Relaxed crystal structures

In2SiSe5 (P-3m1), relaxed in r2SCAN+rVV10:
{"group": "P-3m1", "cell": {"a": 3.727, "c": 15.91}, "sites": [["In", "2d", "1/3", "2/3", 0.3728], ["Si", "1a", 0, 0, 0], ["Se", "1b", 0, 0, 0.5], ["Se", "2c", 0, 0, 0.2775], ["Se", "2d", "1/3", "2/3", 0.9143]]}

In2SiSe5 (Cmc21), relaxed in r2SCAN+rVV10:
{"group": "Cmc2_1", "cell": {"a": 19.662, "b": 6.961, "c": 6.457}, "sites": [["Si", "4a", 0, 0.3474, 0], ["In", "8b", 0.1892, 0.3277, 0.034], ["Se", "4a", 0, 0.3485, 0.3634], ["Se", "8b", 0.086, 0.1555, 0.8898], ["Se", "8b", 0.1898, 0.3037, 0.4406]]}

In2SiSe5 (P-1), relaxed in r2SCAN+rVV10:
{"group": "P-1", "cell": {"a": 10.013, "b": 10.814, "c": 7.865, "alpha": 90.02, "beta": 100.8, "gamma": 105.4}, "sites": [["In", "2i", 0.321, 0.6972, 0.458], ["In", "2i", 0.3172, 0.713, 0.9505], ["In", "2i", 0.1169, 0.3864, 0.6655], ["In", "2i", 0.1099, 0.9286, 0.1782], ["Si", "2i", 0.2991, 0.0702, 0.7093], ["Si", "2i", 0.2911, 0.3267, 0.1935], ["Se", "2i", 0.0817, 0.1669, 0.1513], ["Se", "2i", 0.1213, 0.6822, 0.1733], ["Se", "2i", 0.3121, 0.4527, 0.9627], ["Se", "2i", 0.3084, 0.9633, 0.9586], ["Se", "2i", 0.0949, 0.1359, 0.6257], ["Se", "2i", 0.1184, 0.6324, 0.6553], ["Se", "2i", 0.3099, 0.4405, 0.4449], ["Se", "2i", 0.3129, 0.9566, 0.4746], ["Se", "2i", 0.4785, 0.2363, 0.247], ["Se", "2i", 0.4833, 0.2543, 0.754]]}

In2SiSe5 (C2221), relaxed in r2SCAN+rVV10:
{"group": "C222_1", "cell": {"a": 26.008, "b": 5.912, "c": 5.785}, "sites": [["Si", "4a", 0.9568, 0, 0], ["In", "4a", 0.367, 0, 0], ["In", "4a", 0.7544, 0, 0], ["Se", "4b", 0, 0.2375, 0.25], ["Se", "8c", 0.9121, 0.215, 0.7443], ["Se", "8c", 0.8105, 0.2388, 0.2825]]}

In2SiSe5 (Pc), relaxed in r2SCAN+rVV10:
{"group": "Pc", "cell": {"a": 16.071, "b": 16.212, "c": 6.952, "beta": 97.87}, "sites": [["In", "2a", 0, 0.0611, 0], ["In", "2a", 0.0002, 0.1883, 0.4991], ["In", "2a", 0.002, 0.3118, 0.0038], ["In", "2a", 0.0026, 0.4368, 0.4992], ["In", "2a", 0.2617, 0.063, 0.756], ["In", "2a", 0.2629, 0.1879, 0.2538], ["In", "2a", 0.2642, 0.4386, 0.257], ["In", "2a", 0.266, 0.3115, 0.7578], ["Si", "2a", 0.5997, 0.3261, 0.5358], ["Si", "2a", 0.6294, 0.0188, 0.0354], ["Si", "2a", 0.6413, 0.4808, 0.2238], ["Si", "2a", 0.6698, 0.1746, 0.7245], ["Se", "2a", 0.1581, 0.0625, 0.0549], ["Se", "2a", 0.1587, 0.1886, 0.5553], ["Se", "2a", 0.1602, 0.3127, 0.0563], ["Se", "2a", 0.1607, 0.4364, 0.5559], ["Se", "2a", 0.3441, 0.0626, 0.4474], ["Se", "2a", 0.3472, 0.3126, 0.4463], ["Se", "2a", 0.3484, 0.1861, 0.9491], ["Se", "2a", 0.3476, 0.4367, 0.95], ["Se", "2a", 0.5325, 0.4291, 0.6815], ["Se", "2a", 0.5364, 0.2032, 0.5809], ["Se", "2a", 0.5379, 0.0036, 0.2576], ["Se", "2a", 0.5888, 0.3498, 0.2093], ["Se", "2a", 0.6845, 0.1492, 0.051], ["Se", "2a", 0.7333, 0.4957, 0.0017], ["Se", "2a", 0.7338, 0.2975, 0.6818], ["Se", "2a", 0.738, 0.0725, 0.5763], ["Se", "2a", 0.9221, 0.3133, 0.3099], ["Se", "2a", 0.923, 0.0636, 0.3096], ["Se", "2a", 0.9251, 0.1873, 0.8127], ["Se", "2a", 0.9275, 0.4371, 0.8116]]}

In2SiSe5 (P21/c), relaxed in r2SCAN+rVV10:
{"group": "P2_1/n", "cell": {"a": 6.973, "b": 6.602, "c": 19.45, "beta": 91.81}, "sites": [["In", "4e", 0.1661, 0.3649, 0.1914], ["In", "4e", 0.8198, 0.8659, 0.1862], ["Si", "4e", 0.1742, 0.1309, 0.0046], ["Se", "4e", 0.187, 0.7647, 0.1871], ["Se", "4e", 0.803, 0.2665, 0.1921], ["Se", "4e", 0.3673, 0.2299, 0.0947], ["Se", "4e", 0.6552, 0.7205, 0.0789], ["Se", "4e", 0.1426, 0.7841, -0.0075]]}

In2SiSe5 (Pnnm), relaxed in r2SCAN+rVV10:
{"group": "Pnnm", "cell": {"a": 5.605, "b": 5.859, "c": 27.933}, "sites": [["In", "4e", 0, 0, 0.248], ["In", "4f", 0, 0.5, 0.3619], ["Si", "4e", 0, 0, 0.0512], ["Se", "4g", 0.2244, 0.2161, 0], ["Se", "8h", 0.2118, 0.7384, 0.0944], ["Se", "8h", 0.2305, 0.2779, 0.1922]]}

In2SiSe5 (Pc), relaxed in r2SCAN+rVV10:
{"group": "Pc", "cell": {"a": 16.293, "b": 8.12, "c": 6.725, "beta": 90.28}, "sites": [["In", "2a", 0.0775, 0.124, 0.7137], ["In", "2a", 0.0755, 0.6238, 0.713], ["In", "2a", 0.3355, 0.1244, 0.0215], ["In", "2a", 0.3321, 0.6239, 0.0227], ["Si", "2a", 0.6591, 0.8916, 0.193], ["Si", "2a", 0.7552, 0.61, 0.0527], ["Se", "2a", -0.0007, 0.125, 0.3724], ["Se", "2a", -0.0012, 0.6276, 0.3709], ["Se", "2a", 0.2315, 0.1239, 0.69], ["Se", "2a", 0.2297, 0.6258, 0.6893], ["Se", "2a", 0.4168, 0.1284, 0.3624], ["Se", "2a", 0.4165, 0.6243, 0.3612], ["Se", "2a", 0.6087, 0.1116, 0.0156], ["Se", "2a", 0.6166, 0.6399, 0.0744], ["Se", "2a", 0.7988, 0.8605, 0.1704], ["Se", "2a", 0.8071, 0.3901, 0.2302]]}

In2Se3 (Imm2), no spin, relaxed in r2SCAN+rVV10:
{"group": "Imm2", "cell": {"a": 4.083, "b": 12.309, "c": 5.78}, "sites": [["In", "4d", 0, 0.1584, 0], ["Se", "2a", 0, 0, 0.2766], ["Se", "4d", 0, 0.3473, 0.2103]]}

In2Se3 (Cc), no spin, relaxed in r2SCAN+rVV10:
{"group": "Cc", "cell": {"a": 7.096, "b": 12.271, "c": 7.079, "beta": 109.29}, "sites": [["In", "4a", 0.028, 0.0848, 0.0037], ["In", "4a", 0, 0.7442, 0], ["Se", "4a", 0.4032, 0.0756, 0.1516], ["Se", "4a", 0.35, 0.42, 0.1123], ["Se", "4a", 0.3901, 0.767, 0.108]]}

In2SiSe5 (Pc), relaxed in r2SCAN+rVV10:
{"group": "Pc", "cell": {"a": 16.545, "b": 16.237, "c": 6.948, "beta": 105.68}, "sites": [["In", "2a", -0.0016, 0.0614, -0.006], ["In", "2a", 0, 0.1884, 0.5], ["In", "2a", 0.0001, 0.3116, -0.0048], ["In", "2a", 0.0013, 0.4368, 0.5], ["In", "2a", 0.2603, 0.0632, 0.8449], ["In", "2a", 0.2611, 0.1879, 0.3418], ["In", "2a", 0.2622, 0.4388, 0.3462], ["In", "2a", 0.2653, 0.3116, 0.8493], ["Si", "2a", 0.5978, 0.3262, 0.7345], ["Si", "2a", 0.6269, 0.0187, 0.2426], ["Si", "2a", 0.6396, 0.4808, 0.4361], ["Si", "2a", 0.6673, 0.1746, 0.9453], ["Se", "2a", 0.1564, 0.0626, 0.109], ["Se", "2a", 0.1581, 0.1887, 0.6113], ["Se", "2a", 0.1583, 0.3127, 0.1094], ["Se", "2a", 0.1593, 0.4364, 0.6132], ["Se", "2a", 0.3422, 0.0627, 0.5619], ["Se", "2a", 0.345, 0.3128, 0.5613], ["Se", "2a", 0.3473, 0.186, 0.0665], ["Se", "2a", 0.3461, 0.4371, 0.0672], ["Se", "2a", 0.5309, 0.4291, 0.8586], ["Se", "2a", 0.5341, 0.2036, 0.7579], ["Se", "2a", 0.5354, 0.0033, 0.4347], ["Se", "2a", 0.5872, 0.35, 0.4043], ["Se", "2a", 0.6821, 0.1488, 0.2767], ["Se", "2a", 0.7316, 0.496, 0.2443], ["Se", "2a", 0.7315, 0.2973, 0.9254], ["Se", "2a", 0.7351, 0.0729, 0.8178], ["Se", "2a", 0.921, 0.3131, 0.6122], ["Se", "2a", 0.9218, 0.0634, 0.6104], ["Se", "2a", 0.9243, 0.1871, 0.1158], ["Se", "2a", 0.9261, 0.4372, 0.1162]]}

In2SiSe5 (P-1), relaxed in r2SCAN+rVV10:
{"group": "P-1", "cell": {"a": 7.464, "b": 7.659, "c": 16.558, "alpha": 84.15, "beta": 76.94, "gamma": 76.46}, "sites": [["In", "2i", 0.0017, 0.2558, 0.4998], ["In", "2i", 0.1389, 0.4311, 0.6634], ["In", "2i", 0.1501, 0.046, 0.146], ["In", "2i", 0.4967, 0.2453, 0.9989], ["Si", "2i", 0.1618, 0.929, 0.646], ["Si", "2i", 0.1877, 0.5421, 0.1371], ["Se", "2i", 0.1261, 0.396, 0.8185], ["Se", "2i", 0.1352, 0.9954, 0.3823], ["Se", "2i", 0.1712, 0.4861, 0.3913], ["Se", "2i", 0.1929, 0.8908, 0.7787], ["Se", "2i", 0.2347, 0.5657, 0.9951], ["Se", "2i", 0.24, 0.0601, 0.9847], ["Se", "2i", 0.3194, 0.673, 0.5753], ["Se", "2i", 0.3216, 0.1433, 0.577], ["Se", "2i", 0.3522, 0.2643, 0.1765], ["Se", "2i", 0.3559, 0.7239, 0.178]]}
